Relaxed surfaces of Mo3Se4 (R-3)

Miller indices refer to the conventional cell with roughly a = 9.5 Å, c = 11.2 Å. A slab's termination, or an adsorbate's site, needn't be the most stable one. Unless it was free, the lattice is the bulk crystal's, which may come from another functional.

A (3-2-12) slab (24 Mo and 32 Se atoms), relaxed in r2SCAN+rVV10:
56
Lattice="9.3264 0 0 0.2737 11.6952 0 0 0 28.8923" pbc="T T F"
Se 5.122 5.9 7.254
Se 2.059 6.975 8.695
Mo 3.524 4.955 9.068
Mo 4.487 7.383 9.238
Se 5.159 3.035 9.304
Mo 6.112 5.348 9.535
Se 6.985 7.772 9.616
Se 0.547 9.958 10.01
Se 2.141 3.97 10.897
Mo 2.871 6.488 11.095
Se 3.961 8.871 11.222
Mo 4.586 4.38 11.506
Se 6.709 11.05 11.472
Mo 5.515 6.867 11.637
Mo 8.176 8.982 11.719
Se 7.111 4.832 11.757
Se 0.453 7 12.019
Mo 9.147 11.394 11.973
Mo 1.518 9.314 12.263
Se 2.017 0.117 12.421
Se 4.932 2.116 12.787
Se 3.828 5.955 13.379
Se 6.819 7.941 13.658
Mo 7.542 10.457 13.807
Se 8.316 1.158 13.999
Mo 9.272 8.357 14.217
Se 1.698 3.211 14.329
Mo 0.836 10.843 14.371
Mo 3.28 1.199 14.521
Se 2.418 8.831 14.563
Mo 4.17 3.685 14.675
Se 5.127 10.884 14.893
Mo 5.9 1.585 15.085
Se 6.623 4.1 15.234
Se 0.288 6.087 15.513
Se 8.51 9.926 16.105
Se 1.825 0.229 16.472
Mo 2.598 2.728 16.63
Mo 4.295 0.648 16.919
Se 3.663 5.042 16.873
Se 6.331 7.21 17.135
Mo 5.267 3.06 17.174
Mo 7.927 5.175 17.255
Se 6.733 0.992 17.42
Mo 8.857 7.662 17.386
Se 0.155 3.17 17.671
Mo 1.245 5.554 17.798
Se 1.975 8.072 17.995
Se 3.569 2.084 18.882
Se 6.457 4.27 19.276
Mo 7.33 6.694 19.357
Se 8.283 9.006 19.588
Mo 8.955 4.659 19.655
Mo 0.592 7.087 19.824
Se 2.057 5.067 20.197
Se 8.32 6.142 21.638
